Relaxed structures: I-42m V3S(100) on P-6m2 WC(10-10)

2 cells of V3S(100) on 10 of WC(10-10), with [001] along [1-21-9]; the film is strained by −0.4% and −2.6% in the plane and +1.8% along its normal. The learned potential PET-MAD placed the film on the substrate, for up to three pairs of terminations. DFT then relaxed up to 6 Å on each side of the interface, with the rest of the substrate held and the rest of the film rigid, and the same atoms of each slab alone.

The interface (50 C, 24 S, 72 V and 50 W atoms), relaxed in r2SCAN+rVV10:
196
Lattice="-8.4986 2.9049 0 -2.8329 -8.7147 0 0 0 40.32" pbc="T T F"
W -8.501 -5.81 7.323
W -5.668 -5.81 7.323
W -2.835 -5.81 7.323
W -8.501 -2.905 7.323
W -5.668 -2.905 7.323
W -2.835 -2.905 7.323
W -8.501 0 7.323
W -5.668 0 7.323
W -2.835 0 7.323
W -0.002 0 7.323
C -4.253 -7.263 8.049
C -9.918 -4.358 8.049
C -7.086 -4.358 8.049
C -4.253 -4.358 8.049
C -1.42 -4.358 8.049
C -7.086 -1.453 8.049
C -4.253 -1.453 8.049
C -1.42 -1.453 8.049
C -7.086 1.452 8.049
C -4.253 1.452 8.049
W -5.667 -7.262 9.754
W -2.834 -7.262 9.754
W -8.5 -4.357 9.754
W -5.667 -4.357 9.754
W -2.834 -4.357 9.754
W -8.5 -1.452 9.754
W -5.667 -1.452 9.754
W -2.834 -1.452 9.754
W -8.5 1.452 9.754
W -5.667 1.452 9.754
C -9.92 -5.81 10.61
C -7.087 -5.81 10.61
C -4.254 -5.81 10.61
C -9.92 -2.905 10.61
C -7.087 -2.905 10.61
C -4.254 -2.905 10.61
C -1.421 -2.905 10.61
C -7.087 0 10.61
C -4.254 0 10.61
C -1.421 0 10.61
W -8.499 -5.81 12.284
W -5.666 -5.81 12.284
W -2.833 -5.81 12.284
W -8.499 -2.905 12.284
W -5.666 -2.905 12.284
W -2.833 -2.905 12.284
W -8.499 0 12.284
W -5.666 0 12.284
W -2.833 0 12.284
W 0 0 12.284
C -4.249 -7.262 13.123
C -9.915 -4.357 13.123
C -7.082 -4.357 13.123
C -4.249 -4.357 13.123
C -1.416 -4.357 13.123
C -7.082 -1.453 13.123
C -4.249 -1.453 13.123
C -1.416 -1.453 13.123
C -7.082 1.452 13.123
C -4.249 1.452 13.123
W -5.664 -7.271 14.807
W -2.834 -7.262 14.816
W -5.666 -4.365 14.794
W -2.832 -4.357 14.816
W -8.498 -4.35 14.794
W -5.666 -1.455 14.779
W -2.831 -1.457 14.816
W -8.501 -1.443 14.807
W -8.5 1.457 14.816
W -5.665 1.456 14.778
C -9.917 -5.796 15.632
C -7.079 -5.81 15.626
C -7.086 -2.904 15.626
C -4.247 -2.918 15.633
C -7.088 0.006 15.623
C -4.244 -0.006 15.622
C -4.262 -5.825 15.652
C -9.902 -2.889 15.651
C -1.418 -2.893 15.684
C -1.415 -0.011 15.683
W -8.504 -5.813 17.287
W -5.683 -5.836 17.316
W -2.833 -5.809 17.331
W -8.482 -2.877 17.316
W -5.66 -2.901 17.288
W -5.665 0 17.261
W -2.85 -2.886 17.356
W -8.479 0.02 17.356
W -2.852 -0.019 17.356
W -8.482 2.888 17.354
C -4.222 -7.355 18.138
C -1.444 -4.262 18.14
C -7.024 -1.443 18.067
C -4.357 -1.443 18.073
C -6.975 1.443 18.07
C -4.31 1.444 18.067
C -4.312 -4.471 18.184
C -7.084 -4.357 18.151
C -9.854 -4.24 18.181
C -1.417 -1.452 18.253
V -4.152 -6.139 19.737
V -8.395 -4.702 19.675
V -5.781 -4.007 19.678
V -10.022 -2.57 19.739
V -5.89 -1.398 19.699
V -5.457 1.4 19.7
V -1.646 -2.82 19.904
V -1.204 -0.079 19.896
S -10.214 -6.114 20.43
S -3.965 -2.585 20.45
S -5.937 -7.557 20.58
S -8.237 -1.144 20.601
V -6.355 -5.478 21.381
V -3.526 -4.637 21.404
V -10.657 -4.07 21.398
V -7.825 -3.23 21.386
V -3.545 -0.738 21.716
V -7.811 0.769 21.715
V -8.766 -5.815 22.297
V -5.419 -2.894 22.306
S -1.423 -1.421 22.304
S -5.672 0.031 22.279
V -4.497 -7.21 22.394
V -9.694 -1.5 22.398
S -4.963 -5.04 23.178
S -9.228 -3.672 23.177
V -6.891 -7.326 23.317
V -11.137 -5.87 23.328
V -3.037 -2.808 23.309
V -7.288 -1.351 23.299
V -2.843 -5.798 23.845
V -7.094 -4.345 23.833
V -4.829 -1.135 24.269
V -2.274 -0.297 24.293
V -9.078 0.326 24.285
V -6.524 1.164 24.277
S -3.442 -7.631 25.187
V -5.372 -6.299 25.181
S -7.692 -6.179 25.187
V -9.621 -4.847 25.181
S -2.247 -3.958 25.182
V -4.567 -3.835 25.175
S -6.496 -2.506 25.182
V -8.816 -2.383 25.175
V -2.797 -1.855 26.043
V -7.047 -0.402 26.043
V -4.302 0.428 26.044
V -8.551 1.881 26.044
V -2.847 -5.794 26.543
V -7.096 -4.341 26.543
V -4.748 -8.044 27.064
V -8.997 -6.591 27.064
V -5.187 -2.102 27.058
V -9.436 -0.65 27.058
S -4.969 -5.062 27.215
S -9.219 -3.61 27.215
S -1.427 -1.443 27.915
S -5.676 0.01 27.915
V -6.604 -6.511 28.033
V -10.854 -5.058 28.033
V -3.329 -3.626 28.039
V -7.579 -2.173 28.039
V -3.553 -0.714 28.566
V -7.803 0.738 28.566
V -4.133 -6.291 29.018
V -8.382 -4.838 29.018
V -5.807 -3.846 29.021
V -10.056 -2.394 29.021
V -1.775 -2.668 29.924
V -6.025 -1.215 29.924
V -1.084 -0.205 29.914
V -5.333 1.247 29.914
S -5.847 -7.606 29.971
S -10.096 -6.154 29.971
S -4.094 -2.534 29.977
S -8.343 -1.082 29.977
V -6.275 -5.425 30.689
V -3.666 -4.717 30.689
V -10.524 -3.973 30.689
V -7.915 -3.264 30.689
V -3.561 -0.712 31.304
V -7.811 0.741 31.304
V -4.433 -7.096 31.718
V -8.682 -5.643 31.718
V -5.509 -3.054 31.715
V -9.758 -1.602 31.715
S -1.432 -1.416 32.123
S -5.681 0.036 32.123
V -6.769 -6.981 32.367
V -11.018 -5.529 32.367
V -3.168 -3.145 32.359
V -7.417 -1.693 32.359
S -4.978 -5.076 32.905
S -9.227 -3.624 32.905
V -2.85 -5.791 33.058
V -7.099 -4.338 33.058

The strained slab of I-42m V3S(100) alone (24 S and 72 V atoms), relaxed in r2SCAN+rVV10:
96
Lattice="-8.4986 2.9049 0 -2.8329 -8.7147 0 0 0 26.88" pbc="T T F"
V -4.142 -6.145 6.734
V -8.391 -4.693 6.734
V -5.826 -3.92 6.734
V -10.076 -2.467 6.734
S -5.768 -7.704 7.218
S -10.017 -6.251 7.218
S -4.195 -2.37 7.228
S -8.444 -0.918 7.228
V -1.949 -2.702 7.638
V -6.199 -1.25 7.638
V -0.929 -0.107 7.632
V -5.179 1.346 7.632
V -6.315 -5.486 8.255
V -3.655 -4.585 8.258
V -10.564 -4.034 8.255
V -7.905 -3.132 8.258
V -3.57 -0.676 8.78
V -7.819 0.777 8.78
V -4.536 -7.227 9.303
V -8.785 -5.774 9.303
V -5.433 -2.848 9.307
V -9.683 -1.396 9.307
S -1.443 -1.397 9.504
S -5.692 0.056 9.504
S -4.989 -5.04 10.18
S -9.238 -3.588 10.18
V -6.913 -7.244 10.356
V -11.162 -5.792 10.356
V -3.052 -2.819 10.353
V -7.302 -1.366 10.353
V -2.862 -5.761 10.842
V -7.111 -4.308 10.842
V -4.831 -1.112 11.352
V -2.305 -0.241 11.356
V -9.08 0.34 11.352
V -6.555 1.212 11.356
S -3.46 -7.597 12.229
V -5.389 -6.265 12.223
S -7.709 -6.144 12.229
V -9.638 -4.812 12.223
S -2.264 -3.924 12.224
V -4.584 -3.801 12.217
S -6.513 -2.472 12.224
V -8.834 -2.349 12.217
V -2.815 -1.82 13.085
V -7.064 -0.368 13.085
V -4.319 0.463 13.086
V -8.568 1.915 13.086
V -2.864 -5.759 13.585
V -7.114 -4.307 13.585
V -4.765 -8.009 14.106
V -9.015 -6.557 14.106
V -5.204 -2.068 14.1
V -9.454 -0.615 14.1
S -4.987 -5.028 14.256
S -9.236 -3.575 14.256
S -1.444 -1.408 14.957
S -5.694 0.044 14.957
V -6.622 -6.477 15.075
V -10.871 -5.024 15.075
V -3.347 -3.592 15.081
V -7.596 -2.139 15.081
V -3.571 -0.68 15.608
V -7.82 0.773 15.608
V -4.15 -6.256 16.06
V -8.399 -4.804 16.06
V -5.824 -3.812 16.063
V -10.073 -2.36 16.063
S -5.864 -7.572 17.013
S -10.114 -6.12 17.013
V -1.793 -2.633 16.965
S -4.111 -2.5 17.019
V -6.042 -1.181 16.965
S -8.36 -1.047 17.019
V -1.101 -0.171 16.956
V -5.35 1.281 16.956
V -6.292 -5.391 17.731
V -3.683 -4.682 17.731
V -10.541 -3.938 17.731
V -7.932 -3.23 17.731
V -3.579 -0.677 18.346
V -7.828 0.775 18.346
V -4.45 -7.062 18.76
V -8.699 -5.609 18.76
V -5.526 -3.02 18.757
V -9.775 -1.568 18.757
S -1.449 -1.382 19.165
S -5.699 0.071 19.165
V -6.786 -6.947 19.409
V -11.036 -5.494 19.409
V -3.185 -3.111 19.401
V -7.434 -1.659 19.401
S -4.995 -5.042 19.947
S -9.245 -3.589 19.947
V -2.868 -5.756 20.1
V -7.117 -4.304 20.1

The interface (50 C, 24 S, 72 V and 50 W atoms), relaxed in r2SCAN+rVV10:
196
Lattice="-8.4986 2.9049 0 -2.8329 -8.7147 0 0 0 40.32" pbc="T T F"
W -8.501 -5.81 7.359
W -5.668 -5.81 7.359
W -2.835 -5.81 7.359
W -8.501 -2.905 7.359
W -5.668 -2.905 7.359
W -2.835 -2.905 7.359
W -8.501 0 7.359
W -5.668 0 7.359
W -2.835 0 7.359
W -0.002 0 7.359
C -4.253 -7.263 8.085
C -9.918 -4.358 8.085
C -7.086 -4.358 8.085
C -4.253 -4.358 8.085
C -1.42 -4.358 8.085
C -7.086 -1.453 8.085
C -4.253 -1.453 8.085
C -1.42 -1.453 8.085
C -7.086 1.452 8.085
C -4.253 1.452 8.085
W -5.667 -7.262 9.79
W -2.834 -7.262 9.79
W -8.5 -4.357 9.79
W -5.667 -4.357 9.79
W -2.834 -4.357 9.79
W -8.5 -1.452 9.79
W -5.667 -1.452 9.79
W -2.834 -1.452 9.79
W -8.5 1.452 9.79
W -5.667 1.452 9.79
C -9.92 -5.81 10.646
C -7.087 -5.81 10.646
C -4.254 -5.81 10.646
C -9.92 -2.905 10.646
C -7.087 -2.905 10.646
C -4.254 -2.905 10.646
C -1.421 -2.905 10.646
C -7.087 0 10.646
C -4.254 0 10.646
C -1.421 0 10.646
W -8.499 -5.81 12.32
W -5.666 -5.81 12.32
W -2.833 -5.81 12.32
W -8.499 -2.905 12.32
W -5.666 -2.905 12.32
W -2.833 -2.905 12.32
W -8.499 0 12.32
W -5.666 0 12.32
W -2.833 0 12.32
W 0 0 12.32
C -4.249 -7.262 13.159
C -9.915 -4.357 13.159
C -7.082 -4.357 13.159
C -4.249 -4.357 13.159
C -1.416 -4.357 13.159
C -7.082 -1.453 13.159
C -4.249 -1.453 13.159
C -1.416 -1.453 13.159
C -7.082 1.452 13.159
C -4.249 1.452 13.159
W -5.667 -7.266 14.842
W -2.834 -7.263 14.847
W -8.495 -4.356 14.842
W -5.662 -4.367 14.827
W -2.833 -4.366 14.84
W -8.499 -1.453 14.835
W -5.665 -1.45 14.817
W -2.833 -1.452 14.838
W -8.501 1.46 14.846
W -5.664 1.466 14.832
C -4.243 -2.913 15.649
C -9.91 -5.796 15.693
C -7.077 -5.806 15.697
C -4.253 -5.828 15.682
C -9.909 -2.909 15.689
C -7.069 -2.904 15.653
C -1.419 -2.907 15.684
C -7.089 0.01 15.655
C -4.254 0.008 15.651
C -1.43 -0.002 15.706
W -8.476 -2.936 17.336
W -5.661 -2.915 17.317
W -2.837 -2.921 17.334
W -8.509 0.012 17.329
W -5.677 0.026 17.307
W -11.317 -5.796 17.374
W -8.49 -5.783 17.392
W -5.663 -5.834 17.381
W -2.833 -5.829 17.371
W -2.858 0.002 17.372
C -4.235 -4.411 18.049
C -4.312 -1.433 17.98
C -7.042 -1.446 18.124
C -7.101 -7.251 18.216
C -9.899 -1.463 18.158
C -1.405 -1.516 18.188
C -7.092 1.543 18.207
C -4.295 -7.279 18.338
C -9.911 -4.357 18.279
C -6.993 -4.361 18.305
V -5.703 1.33 19.647
V -5.347 -4.29 19.656
V -9.631 -2.881 19.653
V -5.288 -1.358 19.678
V -1.427 -0.186 19.688
S -7.694 -1.112 19.777
V -1.212 -2.943 19.868
V -5.99 -7.177 19.985
V -10.204 -5.601 19.982
S -3.498 -2.745 19.971
V -3.56 -6.355 20.1
V -7.769 -4.788 20.162
S -0.487 -1.268 21.412
S -4.747 0.213 21.416
S -1.985 -4.95 21.52
S -6.207 -3.383 21.495
V -2.868 -1.165 21.518
V -7.103 0.262 21.508
V -8.179 -2.182 21.703
V -3.903 -3.764 21.941
V -3.987 -7.813 22.213
V -8.255 -6.371 22.223
V -5.564 -5.61 22.243
V -9.789 -4.19 22.291
V -1.249 -3.071 22.82
V -5.5 -1.584 22.813
V -3.562 0.616 23.291
V -7.812 2.068 23.272
V -3.097 -5.443 23.447
V -7.373 -3.942 23.37
S -3.36 -2.214 23.515
S -7.604 -0.833 23.503
S -2.689 -7.54 24.198
S -6.92 -6.043 24.181
V -1.693 -0.872 24.335
V -5.961 0.562 24.341
V -4.989 -3.753 24.383
V -9.193 -2.308 24.373
V -4.777 -6.705 24.863
V -9.026 -5.253 24.863
V -2.512 -3.515 25.346
V -6.761 -2.063 25.346
V -4.212 -1.18 25.35
V -8.461 0.273 25.35
V -2.252 -6.198 26.225
S -4.181 -4.869 26.232
V -6.501 -4.746 26.225
S -8.43 -3.416 26.232
V -0.224 0.053 26.232
S -2.544 0.173 26.237
V -4.473 1.505 26.232
S -6.793 1.626 26.237
V -4.732 -2.765 27.094
V -1.987 -1.935 27.095
V -8.981 -1.313 27.094
V -6.236 -0.482 27.095
V -4.781 -6.704 27.594
V -9.031 -5.252 27.594
V -2.901 -4.448 28.09
V -7.151 -2.996 28.09
V -3.822 -0.265 28.096
V -8.071 1.187 28.096
S -2.651 -7.411 28.215
S -6.9 -5.959 28.215
S -3.365 -2.36 28.986
S -7.614 -0.907 28.986
V -5.288 -4.5 29.091
V -9.537 -3.048 29.091
V -1.423 -0.182 29.071
V -5.672 1.27 29.071
V -1.24 -3.078 29.63
V -5.489 -1.625 29.63
V -6.045 -7.162 30.026
V -3.503 -6.237 30.038
V -10.295 -5.71 30.026
V -7.752 -4.784 30.038
V -3.748 -3.626 30.994
V -7.997 -2.173 30.994
S -0.635 -1.224 31.03
V -2.973 -1.062 30.973
S -4.884 0.228 31.03
V -7.222 0.391 30.973
S -1.833 -4.92 31.062
S -6.083 -3.468 31.062
V -4.007 -7.819 31.765
V -8.256 -6.366 31.765
V -5.548 -5.596 31.773
V -9.797 -4.143 31.773
V -1.234 -3.063 32.223
V -5.483 -1.611 32.223
V -3.326 -5.756 32.712
V -7.576 -4.303 32.712
V -3.396 1.038 32.695
V -7.645 2.491 32.695
S -3.356 -2.325 32.996
S -7.605 -0.873 32.996

The strained slab of I-42m V3S(100) alone (24 S and 72 V atoms), relaxed in r2SCAN+rVV10:
96
Lattice="-8.4986 2.9049 0 -2.8329 -8.7147 0 0 0 26.88" pbc="T T F"
S -3.642 -2.768 6.604
S -7.891 -1.316 6.604
V -1.407 0.41 6.914
V -5.654 1.862 6.914
V -5.11 -4.744 7.077
V -9.361 -3.292 7.077
V -1.444 -3.3 7.465
V -5.694 -1.847 7.464
V -6.041 -7.145 7.783
V -10.29 -5.693 7.783
V -3.467 -6.264 7.904
V -7.716 -4.811 7.904
S -0.698 -1.291 8.389
V -3.026 -1.166 8.425
S -4.948 0.161 8.39
V -7.275 0.286 8.425
V -3.818 -3.679 8.826
V -8.068 -2.226 8.826
S -1.848 -5.023 8.912
S -6.097 -3.571 8.911
V -4.057 -7.942 9.539
V -8.306 -6.489 9.539
V -5.532 -5.702 9.639
V -9.781 -4.25 9.639
V -1.296 -3.061 9.998
V -5.545 -1.609 9.999
V -3.705 0.449 10.439
V -7.955 1.901 10.439
V -3.131 -5.455 10.717
V -7.38 -4.003 10.716
S -3.381 -2.237 10.665
S -7.631 -0.785 10.665
S -2.741 -7.632 11.435
S -6.99 -6.179 11.435
V -4.96 -3.764 11.554
V -9.21 -2.312 11.554
V -1.759 -0.912 11.576
V -6.008 0.541 11.575
V -4.825 -6.755 12.089
V -9.074 -5.303 12.089
V -2.559 -3.565 12.572
V -6.809 -2.112 12.572
V -4.26 -1.229 12.576
V -8.509 0.223 12.576
V -2.3 -6.248 13.451
S -4.229 -4.919 13.459
V -6.549 -4.795 13.451
S -8.478 -3.466 13.459
V -0.272 0.003 13.458
S -2.592 0.123 13.463
V -4.521 1.455 13.458
S -6.841 1.576 13.463
V -4.78 -2.815 14.32
V -2.035 -1.984 14.321
V -9.029 -1.362 14.32
V -6.284 -0.532 14.321
V -4.829 -6.754 14.82
V -9.078 -5.301 14.82
V -2.949 -4.498 15.316
V -7.199 -3.045 15.316
V -3.87 -0.315 15.322
V -8.119 1.138 15.322
S -2.698 -7.461 15.441
S -6.948 -6.008 15.441
S -3.413 -2.409 16.212
S -7.662 -0.957 16.212
V -5.336 -4.55 16.318
V -9.585 -3.098 16.318
V -1.471 -0.232 16.297
V -5.72 1.22 16.297
V -1.288 -3.127 16.856
V -5.537 -1.675 16.856
V -6.093 -7.212 17.252
V -3.551 -6.287 17.264
V -10.342 -5.76 17.252
V -7.8 -4.834 17.264
V -3.795 -3.675 18.221
V -8.045 -2.223 18.221
V -3.02 -1.111 18.199
V -7.27 0.341 18.199
S -1.881 -4.97 18.288
S -6.13 -3.518 18.288
S -0.683 -1.274 18.256
S -4.932 0.178 18.256
V -4.054 -7.869 18.991
V -8.304 -6.416 18.991
V -5.595 -5.645 18.999
V -9.845 -4.193 18.999
V -1.282 -3.113 19.449
V -5.531 -1.66 19.449
V -3.374 -5.805 19.938
V -7.623 -4.353 19.938
V -3.444 0.989 19.921
V -7.693 2.441 19.921
S -3.404 -2.375 20.223
S -7.653 -0.922 20.223

The interface (50 C, 24 S, 72 V and 50 W atoms), relaxed in r2SCAN+rVV10:
196
Lattice="-8.4986 2.9049 0 -2.8329 -8.7147 0 0 0 40.32" pbc="T T F"
W -8.501 -5.81 7.366
W -5.668 -5.81 7.366
W -2.835 -5.81 7.366
W -8.501 -2.905 7.366
W -5.668 -2.905 7.366
W -2.835 -2.905 7.366
W -8.501 0 7.366
W -5.668 0 7.366
W -2.835 0 7.366
W -0.002 0 7.366
C -4.253 -7.263 8.092
C -9.918 -4.358 8.092
C -7.086 -4.358 8.092
C -4.253 -4.358 8.092
C -1.42 -4.358 8.092
C -7.086 -1.453 8.092
C -4.253 -1.453 8.092
C -1.42 -1.453 8.092
C -7.086 1.452 8.092
C -4.253 1.452 8.092
W -5.667 -7.262 9.797
W -2.834 -7.262 9.797
W -8.5 -4.357 9.797
W -5.667 -4.357 9.797
W -2.834 -4.357 9.797
W -8.5 -1.452 9.797
W -5.667 -1.452 9.797
W -2.834 -1.452 9.797
W -8.5 1.452 9.797
W -5.667 1.452 9.797
C -9.92 -5.81 10.653
C -7.087 -5.81 10.653
C -4.254 -5.81 10.653
C -9.92 -2.905 10.653
C -7.087 -2.905 10.653
C -4.254 -2.905 10.653
C -1.421 -2.905 10.653
C -7.087 0 10.653
C -4.254 0 10.653
C -1.421 0 10.653
W -8.499 -5.81 12.327
W -5.666 -5.81 12.327
W -2.833 -5.81 12.327
W -8.499 -2.905 12.327
W -5.666 -2.905 12.327
W -2.833 -2.905 12.327
W -8.499 0 12.327
W -5.666 0 12.327
W -2.833 0 12.327
W 0 0 12.327
C -4.249 -7.262 13.165
C -9.915 -4.357 13.165
C -7.082 -4.357 13.165
C -4.249 -4.357 13.165
C -1.416 -4.357 13.165
C -7.082 -1.453 13.165
C -4.249 -1.453 13.165
C -1.416 -1.453 13.165
C -7.082 1.452 13.165
C -4.249 1.452 13.165
W -5.666 -7.266 14.833
W -2.835 -7.263 14.826
W -8.499 -4.352 14.845
W -5.667 -4.341 14.847
W -2.833 -4.346 14.843
W -8.501 1.437 14.842
W -5.665 1.448 14.845
W -8.498 -1.453 14.855
W -2.831 -1.46 14.861
W -5.661 -1.448 14.857
C -4.259 -5.798 15.639
C -9.916 -5.816 15.653
C -7.088 -5.806 15.671
C -9.921 -2.906 15.677
C -7.08 -2.902 15.704
C -4.246 -2.893 15.726
C -1.425 -2.911 15.727
C -7.081 -0.003 15.694
C -4.229 -0.003 15.691
C -1.412 -0.015 15.67
W -8.505 -5.807 17.33
W -5.682 -5.793 17.311
W -2.865 -5.792 17.308
W -8.474 2.876 17.325
W -8.512 -2.903 17.387
W -5.679 -2.89 17.407
W -8.492 -0.027 17.397
W -5.635 -0.007 17.375
W -2.804 -0.001 17.375
W -2.848 -2.912 17.453
C -4.216 -7.251 17.986
C -10.007 -4.296 18.109
C -4.226 1.431 18.133
C -7.09 -4.378 18.222
C -4.33 -4.366 18.153
C -9.935 -1.535 18.155
C -7.071 -1.395 18.157
C -7.097 1.386 18.206
C -1.338 -1.473 18.304
C -4.145 -1.385 18.303
V -3.181 -7.48 19.608
V -7.404 -6.01 19.667
V -5.55 -4.28 19.799
V -9.942 -2.754 19.792
V -6.793 -0.194 19.801
V -2.513 -1.418 19.933
V -8.368 1.655 19.892
V -4.076 0.281 19.999
S -5.28 -6.68 20.278
S -9.545 -5.415 20.288
S -2.022 -3.602 20.784
S -6.263 -2.27 20.772
V -3.555 -5.452 21.134
V -7.877 -3.968 21.05
V -4.079 -2.75 21.519
V -8.297 -1.202 21.498
V -1.58 0.54 21.914
V -5.828 1.975 21.958
V -6.24 -5.784 22.123
V -10.456 -4.339 22.084
S -3.401 -0.741 22.439
V -5.706 -0.676 22.614
S -7.636 0.722 22.605
V -1.44 -2.087 22.66
V -2.261 -4.534 22.994
S -4.565 -4.443 23.032
V -6.528 -3.097 22.985
S -8.818 -2.986 22.988
V -4.001 -6.593 23.733
V -8.251 -5.134 23.745
V -3.925 1.242 23.674
V -8.181 2.734 23.682
V -3.952 -2.514 24.16
V -8.206 -1.088 24.178
V -2.101 -0.45 24.652
V -6.351 0.996 24.679
V -5.88 -4.888 24.827
V -10.118 -3.435 24.807
S -1.841 -3.243 24.849
S -6.091 -1.787 24.84
S -5.379 -6.983 25.564
S -9.628 -5.531 25.564
V -3.483 -4.769 25.711
V -7.732 -3.316 25.711
V -4.438 -0.471 25.716
V -8.687 0.981 25.716
V -3.253 -7.705 26.237
V -7.502 -6.252 26.237
V -5.237 -3.062 26.72
V -2.688 -2.179 26.723
V -9.486 -1.609 26.72
V -6.937 -0.726 26.723
S -2.657 -5.868 27.606
V -4.978 -5.745 27.599
S -6.906 -4.416 27.606
V -9.227 -4.293 27.599
S -1.02 -0.826 27.611
V -2.949 0.506 27.605
S -5.269 0.626 27.611
V -7.199 1.958 27.605
V -3.214 -3.749 28.448
V -7.463 -2.297 28.448
V -4.71 -1.496 28.447
V -8.959 -0.044 28.447
V -3.258 -7.701 28.985
V -7.508 -6.249 28.985
V -5.611 -3.99 29.439
V -9.86 -2.537 29.439
V -2.321 -1.26 29.438
V -6.57 0.192 29.438
S -5.379 -6.964 29.607
S -9.628 -5.512 29.607
S -1.84 -3.349 30.324
S -6.089 -1.896 30.324
V -3.726 -5.471 30.48
V -7.975 -4.019 30.48
V -4.197 0.238 30.465
V -8.446 1.691 30.465
V -3.966 -2.622 31.033
V -8.215 -1.17 31.033
V -6.182 -5.799 31.488
V -10.432 -4.346 31.488
V -1.743 0.567 31.483
V -5.993 2.019 31.483
V -2.269 -4.694 32.145
V -6.518 -3.241 32.145
V -1.403 -1.994 32.137
V -5.653 -0.541 32.137
S -4.522 -4.361 32.584
S -8.772 -2.909 32.584
S -3.404 -0.88 32.566
S -7.653 0.573 32.566
V -6.72 -7.316 33.011
V -4.05 -6.642 33.017
V -10.969 -5.863 33.011
V -8.299 -5.189 33.017

The strained slab of I-42m V3S(100) alone (24 S and 72 V atoms), relaxed in r2SCAN+rVV10:
96
Lattice="-8.4986 2.9049 0 -2.8329 -8.7147 0 0 0 28" pbc="T T F"
S -10.781 -5.655 6.909
S -6.514 -7.06 6.962
V -4.344 -7.655 7.83
V -8.597 -6.208 7.827
V -5.957 -4.939 7.815
V -10.208 -3.567 7.81
S -2.058 -4.153 8.135
S -6.417 -2.637 8.127
V -6.279 -0.348 8.738
V -2.041 -1.864 8.77
V -4.017 0.375 8.928
V -8.261 1.844 8.919
V -3.76 -5.699 8.999
V -8.017 -4.278 9.008
V -4.375 -2.577 9.365
V -8.524 -1.144 9.396
V -6.198 -5.9 9.952
V -10.458 -4.447 9.963
V -1.624 0.555 10.111
V -5.861 1.999 10.127
V -2.228 -4.449 10.633
V -6.485 -3.013 10.638
S -3.271 -0.913 10.748
S -4.56 -4.415 10.838
S -8.823 -2.975 10.842
S -7.518 0.561 10.755
V -1.285 -2.121 10.989
V -5.552 -0.681 10.987
V -3.892 1.256 11.722
V -8.141 2.717 11.724
V -3.961 -6.526 11.774
V -8.208 -5.078 11.775
V -3.936 -2.647 12.205
V -8.182 -1.189 12.204
V -5.83 -4.852 12.704
V -10.084 -3.395 12.711
V -2.095 -0.377 12.764
V -6.341 1.075 12.768
S -1.827 -3.42 12.883
S -6.077 -1.971 12.885
S -5.384 -6.99 13.583
S -9.633 -5.537 13.583
V -3.488 -4.775 13.73
V -7.738 -3.323 13.73
V -4.443 -0.478 13.735
V -8.692 0.975 13.735
V -3.258 -7.711 14.256
V -7.507 -6.259 14.256
V -5.242 -3.068 14.739
V -2.693 -2.185 14.743
V -9.491 -1.616 14.739
V -6.942 -0.733 14.743
S -2.662 -5.875 15.626
V -4.983 -5.752 15.618
S -6.911 -4.422 15.626
V -9.232 -4.299 15.618
S -1.025 -0.833 15.63
V -2.954 0.499 15.625
S -5.274 0.62 15.63
V -7.204 1.952 15.625
V -3.219 -3.756 16.467
V -7.468 -2.303 16.467
V -4.715 -1.503 16.466
V -8.964 -0.05 16.466
V -3.263 -7.708 17.004
V -7.513 -6.255 17.004
V -5.616 -3.996 17.458
V -9.865 -2.544 17.458
V -2.326 -1.266 17.458
V -6.575 0.186 17.458
S -5.384 -6.971 17.627
S -9.633 -5.518 17.627
S -1.845 -3.355 18.343
S -6.094 -1.903 18.343
V -3.731 -5.478 18.499
V -7.98 -4.025 18.499
V -4.202 0.232 18.485
V -8.451 1.684 18.485
V -3.971 -2.629 19.053
V -8.22 -1.176 19.053
V -6.187 -5.805 19.507
V -10.437 -4.353 19.507
V -1.748 0.56 19.503
V -5.998 2.013 19.503
V -2.274 -4.7 20.165
V -6.524 -3.248 20.165
V -1.408 -2 20.157
V -5.658 -0.548 20.157
S -4.527 -4.368 20.603
S -8.777 -2.915 20.603
S -3.409 -0.886 20.586
S -7.658 0.566 20.586
V -6.724 -7.322 21.03
V -4.055 -6.648 21.036
V -10.974 -5.87 21.03
V -8.304 -5.196 21.036
